Relaxed structures from a DFT study of As on Si's site next to N on O's site in SiO2 (P3221)

They can include metastable forms, forms that only their symmetry keeps from distorting, and reference structures, such as a clean host or a free molecule. Many lattices were held, and may come from another functional. Learned potentials proposed many of the starting structures, and made any amorphous part.

A supercell with the defect (1 As, 1 N, 95 O and 47 Si atoms, charge +1, net moment 1 μB), relaxed in HSE06:
144
Lattice="-12.2981 4.2602 0 -2.4596 -12.7805 0 7.3788 4.2602 10.8321" pbc="T T T"
As -13.464 -6.239 -0.001
Si -3.629 -6.236 0.008
Si -10.99 -1.994 0.005
Si -8.538 2.237 0.022
O -4.593 -10.303 0.613
O -2.164 -6.026 0.638
O -11.947 -5.917 0.643
O -9.536 -1.752 0.647
O -4.622 -1.773 0.636
O -12 2.51 0.632
O -7.088 -6.014 0.667
O -7.083 2.495 0.652
O -9.55 -6.779 1.142
O -2.145 -11.056 1.249
O -4.625 -6.75 1.165
O -11.998 -2.496 1.161
O -7.079 -2.508 1.156
O -2.163 -2.507 1.151
O -9.551 1.748 1.174
O -4.605 1.777 1.158
Si -3.677 -10.771 1.842
Si -10.958 -6.522 1.847
Si -6.077 -6.514 1.822
Si -1.157 -6.522 1.8
Si -8.53 -2.256 1.805
Si -3.62 -2.27 1.798
Si -11.015 1.99 1.805
Si -6.066 1.999 1.806
O -11.59 -7.88 2.405
O -1.658 -7.932 2.412
O -9.056 -3.637 2.448
O 0.747 -3.644 2.443
O -6.577 0.616 2.448
O -6.585 -7.904 2.458
O -4.131 -3.647 2.459
O -1.687 0.621 2.471
O -3.562 -9.634 2.958
O -10.905 -5.404 2.99
O -6.007 -5.4 2.984
O -1.1 -5.422 2.978
O -8.456 -1.139 2.967
O -3.555 -1.144 2.955
O 1.348 -1.143 2.961
O -6.006 3.122 2.961
Si -7.531 -8.521 3.61
Si -2.595 -8.505 3.597
Si -5.071 -4.255 3.622
Si -0.168 -4.271 3.616
Si -9.967 -4.246 3.628
Si -7.522 0.005 3.607
Si -2.634 -0.015 3.627
Si -10.02 4.258 3.606
O -8.479 -7.379 4.237
O -3.511 -7.338 4.206
O -8.46 1.15 4.242
O -10.91 -3.118 4.273
O -6.008 -3.11 4.258
O -1.107 -3.138 4.271
O -3.561 1.137 4.259
O 1.351 1.14 4.254
O -9.047 3.651 4.736
O -1.681 -9.141 4.759
O -9.031 -4.875 4.778
O -4.151 -4.869 4.8
O 0.784 -4.879 4.767
O -6.596 -0.607 4.779
O -1.695 -0.634 4.779
O -4.148 3.639 4.779
Si -8.537 -6.271 5.41
Si -3.609 -6.26 5.401
Si 1.302 -6.252 5.427
Si -6.081 -1.99 5.415
Si -1.164 -2.011 5.422
Si -8.537 2.272 5.397
Si -3.629 2.257 5.422
Si 1.293 2.261 5.418
O -7.077 -6.054 6.054
O -2.171 -6.01 6.075
O -4.626 -1.75 6.068
O 0.293 -1.757 6.056
O -9.546 -1.736 6.086
O -7.085 2.518 6.053
O -2.172 2.497 6.062
O 2.752 2.498 6.051
O -4.616 -6.836 6.526
O 0.293 -6.757 6.579
O -7.08 -2.487 6.585
O -2.163 -2.498 6.598
O 2.757 -2.483 6.561
O -4.633 1.753 6.582
O 0.288 1.768 6.577
O -7.087 6.014 6.565
Si -6.067 -6.611 7.176
Si -1.16 -6.518 7.227
Si -8.54 -2.271 7.225
Si 1.302 -2.254 7.213
Si -3.617 -2.235 7.222
Si -6.09 2.009 7.212
Si -1.167 2.005 7.224
Si 3.755 1.992 7.211
O -6.625 0.617 7.846
O -4.149 4.806 7.828
O -1.681 -7.899 7.87
O -9.06 -3.654 7.855
O -4.157 -3.611 7.888
O 0.793 -3.642 7.851
O -1.685 0.619 7.865
O 3.235 0.61 7.851
O -5.945 -5.512 8.362
O -1.086 -5.398 8.389
O 3.842 -5.435 8.425
O -3.569 -1.136 8.405
O 1.369 -1.147 8.385
O -6.03 3.093 8.404
O -1.098 3.123 8.386
O 3.828 3.105 8.378
Si 2.304 -8.537 9.017
Si -5.037 -4.364 8.987
Si -0.135 -4.26 9.017
Si -7.588 0.042 8.988
Si -2.61 0.006 9.033
Si 2.3 0.005 9.018
Si -5.078 4.237 9.022
Si -0.155 4.259 9.029
N -6.212 -3.17 9.541
O 1.372 -7.394 9.664
O -1.069 -3.123 9.673
O 3.798 -3.104 9.672
O -3.55 1.137 9.684
O 1.362 1.147 9.656
O -5.994 5.4 9.653
O -1.092 5.409 9.669
O -4.161 -4.881 10.225
O 0.813 -4.88 10.169
O -1.681 -0.627 10.189
O 3.238 -0.601 10.187
O -6.593 -0.5 10.221
O -4.136 3.641 10.186
O 0.775 3.644 10.194
O 5.712 3.638 10.177
Si 1.306 -6.268 10.812
Si -1.145 -2.002 10.827
Si 6.219 2.249 10.822
Si 1.298 2.257 10.826
